Relaxed crystal structures

Cs3SbI (C2/m), relaxed in r2SCAN+rVV10:
{"group": "C2/m", "cell": {"a": 12.324, "b": 6.281, "c": 14.501, "beta": 108.44}, "sites": [["Cs", "4i", 0.1024, 0, 0.3588], ["Cs", "4i", 0.3148, 0, 0.1683], ["Cs", "4i", 0.3579, 0, 0.9104], ["Sb", "4i", 0.0428, 0, 0.9177], ["I", "4i", 0.2073, 0, 0.6388]]}

CsSbI4 (C2/c), relaxed in r2SCAN+rVV10:
{"group": "C2/c", "cell": {"a": 10.666, "b": 16.224, "c": 7.547, "beta": 119.72}, "sites": [["Cs", "4e", 0, 0.1168, 0.25], ["Sb", "4e", 0, 0.5815, 0.25], ["I", "8f", 0.1551, 0.2923, 0.6775], ["I", "8f", 0.2121, 0.4442, 0.2022]]}

PtSbI (Pmmn), relaxed in r2SCAN+rVV10:
{"group": "Pmmn", "origin": 2, "cell": {"a": 3.986, "b": 5.224, "c": 8.492}, "sites": [["Pt", "2a", 0.25, 0.25, 0.1429], ["Sb", "2b", 0.25, 0.75, 0.0632], ["I", "2b", 0.25, 0.75, 0.6327]]}
